CdWN2 (P63mc)

This crystal was built from ZnWN2 (P63mc; itself a constructed crystal) by replacing Zn by Cd.

How was it computed?
r2SCAN: meta-GGA DFT, gave the structure
HSE06: hybrid DFT, relaxed for itself
PBEsol: plane-wave DFT, relaxed for itself
PET-OMat-S: machine-learned potential, relaxed for itself

Computing times, on virtual CPUs of a shared Intel Xeon server
Method | k-points | One run
r2SCAN | 14×14×3 | 74 s on 1 CPU
PBEsol | 14×14×3 | 55 s on 1 CPU
r2SCAN+SOC | 14×14×3 | 2.1 min on 1 CPU
HSE06 | 13×13×3 | 68 s on 6 CPUs
PET-OMat-S | n/a | under 1 s on 1 CPU
One run is the wall time to compute the 8-atom cell from scratch, at fixed geometry with those k-points, plus any analysis of its bands, orbitals and charges, which differs between methods.

HSE06 tends to make a metal's bands too wide and its moments too large, so a GGA is often nearer to measurement. The density of states is a broadened average over interpolated bands, and can be 20% or more from the value at the Fermi level itself.

Where are the atoms?
data_CdWN2
_symmetry_space_group_name_H-M 'P63mc'
_symmetry_Int_Tables_number 186
_cell_length_a 2.961
_cell_length_b 2.961
_cell_length_c 12.638
_cell_angle_alpha 90
_cell_angle_beta 90
_cell_angle_gamma 120
loop_
_atom_site_label
_atom_site_fract_x
_atom_site_fract_y
_atom_site_fract_z
N1 0.6667 0.3333 0.1311
N2 0.6667 0.3333 0.3243
Cd1 0.6667 0.3333 0.4947
W1 0.3333 0.6667 0.2309

What does the calculation predict?
Property | r2SCAN | HSE06 | PBEsol | PET-OMat-S
Formation energy (eV/atom) | −0.203 | −0.041 | −0.230 | −0.113
Volume per atom (Å³) | 11.99 | 11.82 | 11.85 | 12.26
Bulk modulus (GPa) | n/a | n/a | 201 | 175
Density of states at E_F (states/eV per atom) | 0.15 | 0.11 | 0.16 | n/a
Shear modulus (GPa) | n/a | n/a | 92 | 85
Debye temperature from elasticity (K) | n/a | n/a | 416 | 400
Highest phonon at Γ (cm⁻¹) | 741 | 765 | 733 | 694

It has no band gap in r2SCAN. It has none in HSE06 either.

What is known of its stability?
At 0 K, r2SCAN finds no imaginary vibration at the zone centre.